Relaxed crystal structures

CdPdO2 (Pmna), relaxed in r2SCAN:
{"group": "Pmna", "cell": {"a": 5.532, "b": 4.412, "c": 4.596}, "sites": [["Cd", "2a", 0, 0, 0], ["Pd", "2c", 0.5, 0.5, 0], ["O", "4g", 0.25, 0.2907, 0.25]]}

Ho2PdO4 (Cmce), relaxed in r2SCAN:
{"group": "Cmce", "cell": {"a": 11.823, "b": 5.533, "c": 5.529}, "sites": [["Ho", "8d", 0.3411, 0, 0], ["Pd", "4a", 0, 0, 0], ["O", "8e", 0.25, 0.2406, 0.25], ["O", "8f", 0, 0.1775, 0.6775]]}

Sm2PdO4 (Cmce), relaxed in r2SCAN:
{"group": "Cmce", "cell": {"a": 12.335, "b": 5.628, "c": 5.625}, "sites": [["Sm", "8d", 0.344, 0, 0], ["Pd", "4a", 0, 0, 0], ["O", "8e", 0.25, 0.2404, 0.25], ["O", "8f", 0, 0.1886, 0.6886]]}

Sm2PtO4 (Cmce), relaxed in r2SCAN:
{"group": "Cmce", "cell": {"a": 12.517, "b": 5.614, "c": 5.611}, "sites": [["Sm", "8d", 0.3423, 0, 0], ["Pt", "4a", 0, 0, 0], ["O", "8e", 0.25, 0.2413, 0.25], ["O", "8f", 0, 0.1819, 0.6819]]}

Sm2PdO4 (Cmce), relaxed in HSE06:
{"group": "Cmce", "cell": {"a": 12.328, "b": 5.614, "c": 5.611}, "sites": [["Sm", "8d", 0.344, 0, 0], ["Pd", "4a", 0, 0, 0], ["O", "8e", 0.25, 0.2406, 0.25], ["O", "8f", 0, 0.1894, 0.6895]]}
